Relaxed surfaces of HfSnO4 (P2/c)

Miller indices refer to the conventional cell with roughly a = 4.8 Å, b = 5.7 Å, c = 5.2 Å, beta = 90.5°. A slab's termination, or an adsorbate's site, needn't be the most stable one. Unless it was free, the lattice is the bulk crystal's, which may come from another functional.

A (010) slab with H2O added as an adsorbate (2 H, 8 Hf, 33 O and 8 Sn atoms), relaxed in r2SCAN with the first 16 atoms held:
51
Lattice="4.7281 5.234 0 -4.93 5.234 0 0 0 25.241" pbc="T T F"
O -1.224 2.788 6.268
O -3.771 5.071 6.269
O 1.059 5.07 6.269
O -1.323 8.021 6.269
Sn -0.032 1.313 6.814
Sn -0.132 6.545 6.814
Hf -2.497 3.929 7.405
Hf 2.333 3.929 7.405
O 1.265 2.263 7.947
O -1.428 5.594 7.948
O 3.401 5.594 7.947
O 1.163 7.497 7.948
O -1.38 3.034 9.109
O -3.612 4.824 9.109
O 1.217 4.823 9.108
O -1.481 8.269 9.108
Hf -2.545 6.547 9.549
Hf 2.282 6.545 9.548
Sn -0.086 3.933 10.384
Sn -0.179 9.157 10.381
O 1.043 2.232 10.774
O -1.209 5.631 10.777
O 3.622 5.621 10.766
O 0.945 7.461 10.775
O -1.169 3.016 11.971
O -3.835 4.849 11.976
O 0.993 4.837 11.976
O -1.262 8.231 11.959
Sn -0.036 1.319 12.343
Sn -0.13 6.537 12.367
Hf -2.524 3.912 13.214
Hf 2.358 3.932 13.198
O 1.258 2.195 13.644
O -1.441 5.646 13.649
O 3.407 5.651 13.605
O 1.175 7.425 13.626
O -1.338 2.99 14.791
O 1.236 4.883 14.796
O -1.466 8.202 14.775
O -3.618 4.828 14.867
Hf -2.579 6.537 15.28
Hf 2.345 6.533 15.338
Sn -0.08 3.972 15.924
Sn -0.207 9.072 16.042
O 1.164 2.536 16.528
O 3.612 5.436 16.451
O -1.248 5.469 16.506
O 1.112 7.647 16.475
H -2.287 8.097 17.546
H -1.045 7.118 17.669
O -1.311 8.06 17.716

A (010) slab with H2O added as an adsorbate (2 H, 8 Hf, 33 O and 8 Sn atoms), relaxed in r2SCAN with the first 16 atoms held:
51
Lattice="4.7281 5.234 0 -4.93 5.234 0 0 0 25.241" pbc="T T F"
O -1.224 2.788 6.268
O -3.771 5.071 6.269
O 1.059 5.07 6.269
O -1.323 8.021 6.269
Sn -0.032 1.313 6.814
Sn -0.132 6.545 6.814
Hf -2.497 3.929 7.405
Hf 2.333 3.929 7.405
O 1.265 2.263 7.947
O -1.428 5.594 7.948
O 3.401 5.594 7.947
O 1.163 7.497 7.948
O -1.38 3.034 9.109
O -3.612 4.824 9.109
O 1.217 4.823 9.108
O -1.481 8.269 9.108
Hf -2.552 6.537 9.55
Hf 2.282 6.553 9.551
Sn -0.066 3.924 10.385
Sn -0.197 9.173 10.378
O 1.064 2.239 10.786
O -1.217 5.612 10.793
O 3.618 5.641 10.768
O 0.925 7.464 10.761
O -3.823 4.895 11.901
O -1.156 3.012 11.955
O 1.011 4.836 11.999
O -1.247 8.261 12.004
Sn -0.133 6.544 12.35
Sn -0.027 1.327 12.368
Hf -2.478 4.036 13.138
Hf 2.354 3.912 13.253
O 3.402 5.664 13.625
O 1.146 7.512 13.581
O 1.251 2.218 13.689
O -1.421 5.703 13.67
O -3.683 4.903 14.659
O -1.418 3.065 14.756
O 1.213 4.923 14.775
O -1.563 8.273 15.025
Hf 2.174 6.661 15.189
Hf -2.717 6.544 15.494
Sn -0.138 4.043 15.883
Sn -0.084 9.196 16.001
O 0.908 2.533 16.528
O -1.268 5.489 16.514
O 3.461 5.524 16.502
O 1.012 7.609 16.457
H -0.72 0.801 17.122
O -3.785 5.201 17.275
H -3.008 4.769 17.65

A (010) slab with NH3 added as an adsorbate (3 H, 8 Hf, 1 N, 32 O and 8 Sn atoms), relaxed in r2SCAN with the first 16 atoms held:
52
Lattice="4.7281 5.234 0 -4.93 5.234 0 0 0 25.241" pbc="T T F"
O -1.224 2.788 6.268
O -3.771 5.071 6.269
O 1.059 5.07 6.269
O -1.323 8.021 6.269
Sn -0.032 1.313 6.814
Sn -0.132 6.545 6.814
Hf -2.497 3.929 7.405
Hf 2.333 3.929 7.405
O 1.265 2.263 7.947
O -1.428 5.594 7.948
O 3.401 5.594 7.947
O 1.163 7.497 7.948
O -1.38 3.034 9.109
O -3.612 4.824 9.109
O 1.217 4.823 9.108
O -1.481 8.269 9.108
Hf -2.548 6.546 9.549
Hf 2.282 6.545 9.548
Sn -0.079 3.925 10.384
Sn -0.186 9.168 10.381
O 1.044 2.227 10.779
O -1.209 5.624 10.773
O 3.621 5.632 10.775
O 0.943 7.47 10.764
O -1.157 3.024 11.981
O 1.007 4.842 11.964
O -3.835 4.858 11.968
O -1.26 8.239 11.969
Sn -0.129 6.537 12.341
Sn -0.032 1.323 12.37
Hf -2.522 3.928 13.204
Hf 2.361 3.943 13.206
O -1.426 5.663 13.643
O 3.394 5.661 13.623
O 1.152 7.445 13.601
O 1.28 2.209 13.652
O -1.404 2.971 14.8
O -3.62 4.89 14.81
O 1.17 4.866 14.765
O -1.47 8.266 14.862
Hf -2.502 6.557 15.293
Hf 2.212 6.552 15.331
Sn -0.075 3.885 15.906
Sn -0.166 9.246 16.051
O 1.101 2.402 16.508
O -1.303 5.331 16.522
O 3.416 5.433 16.481
O 0.937 7.617 16.453
H -2.853 4.863 17.706
N -3.866 4.881 17.88
H -4.176 5.85 17.949
H -4.077 4.384 18.736

A (010) slab with NH3 added as an adsorbate (3 H, 8 Hf, 1 N, 32 O and 8 Sn atoms), relaxed in r2SCAN with the first 16 atoms held:
52
Lattice="4.7281 5.234 0 -4.93 5.234 0 0 0 25.241" pbc="T T F"
O -1.224 2.788 6.268
O -3.771 5.071 6.269
O 1.059 5.07 6.269
O -1.323 8.021 6.269
Sn -0.032 1.313 6.814
Sn -0.132 6.545 6.814
Hf -2.497 3.929 7.405
Hf 2.333 3.929 7.405
O 1.265 2.263 7.947
O -1.428 5.594 7.948
O 3.401 5.594 7.947
O 1.163 7.497 7.948
O -1.38 3.034 9.109
O -3.612 4.824 9.109
O 1.217 4.823 9.108
O -1.481 8.269 9.108
Hf -2.548 6.539 9.55
Hf 2.276 6.549 9.551
Sn -0.075 3.933 10.387
Sn -0.193 9.166 10.376
O 1.063 2.246 10.784
O -1.214 5.623 10.792
O 3.623 5.642 10.769
O 0.931 7.466 10.761
O -3.826 4.894 11.909
O -1.145 3.03 11.992
O 1.023 4.842 11.968
O -1.247 8.253 11.991
Sn -0.022 1.332 12.347
Sn -0.124 6.536 12.371
Hf 2.348 3.894 13.233
Hf -2.516 4.013 13.163
O 3.408 5.677 13.626
O 1.167 7.502 13.571
O 1.22 2.232 13.7
O -1.451 5.706 13.668
O -3.695 4.907 14.679
O 1.166 4.952 14.674
O -1.495 3.118 14.893
O -1.547 8.276 14.971
Hf 2.289 6.58 15.197
Hf -2.68 6.538 15.473
Sn -0.07 4.041 15.873
Sn -0.225 9.375 16.033
O 1.022 2.584 16.535
O 3.327 5.529 16.471
O -1.046 5.634 16.496
O 0.79 7.545 16.46
H 0.081 6.848 16.594
N -3.664 5.231 17.286
H -2.983 4.701 17.817
H -4.197 5.814 17.921

A (010) slab (8 Hf, 32 O and 8 Sn atoms), relaxed in r2SCAN with the first 16 atoms held:
48
Lattice="4.7281 5.234 0 -4.93 5.234 0 0 0 25.241" pbc="T T F"
O -1.224 2.788 6.268
O -3.771 5.071 6.269
O 1.059 5.07 6.269
O -1.323 8.021 6.269
Sn -0.032 1.313 6.814
Sn -0.132 6.545 6.814
Hf -2.497 3.929 7.405
Hf 2.333 3.929 7.405
O 1.265 2.263 7.947
O -1.428 5.594 7.948
O 3.401 5.594 7.947
O 1.163 7.497 7.948
O -1.38 3.034 9.109
O -3.612 4.824 9.109
O 1.217 4.823 9.108
O -1.481 8.269 9.108
Hf -2.547 6.546 9.55
Hf 2.282 6.546 9.55
Sn -0.082 3.929 10.38
Sn -0.183 9.163 10.381
O 1.046 2.231 10.775
O -1.21 5.626 10.776
O 3.619 5.627 10.776
O 0.945 7.465 10.775
O -1.159 3.01 11.968
O -3.834 4.848 11.968
O 0.996 4.849 11.966
O -1.26 8.243 11.966
Sn -0.031 1.312 12.363
Sn -0.132 6.546 12.361
Hf -2.496 3.929 13.192
Hf 2.333 3.929 13.192
O 1.267 2.207 13.634
O -1.431 5.652 13.634
O 3.399 5.651 13.634
O 1.166 7.44 13.634
O -1.378 2.977 14.796
O -3.615 4.881 14.796
O 1.214 4.88 14.794
O -1.478 8.212 14.794
Hf -2.546 6.546 15.337
Hf 2.281 6.546 15.337
Sn -0.081 3.928 15.928
Sn -0.184 9.163 15.928
O 1.111 2.453 16.474
O -1.272 5.405 16.474
O 3.554 5.404 16.474
O 1.007 7.688 16.474
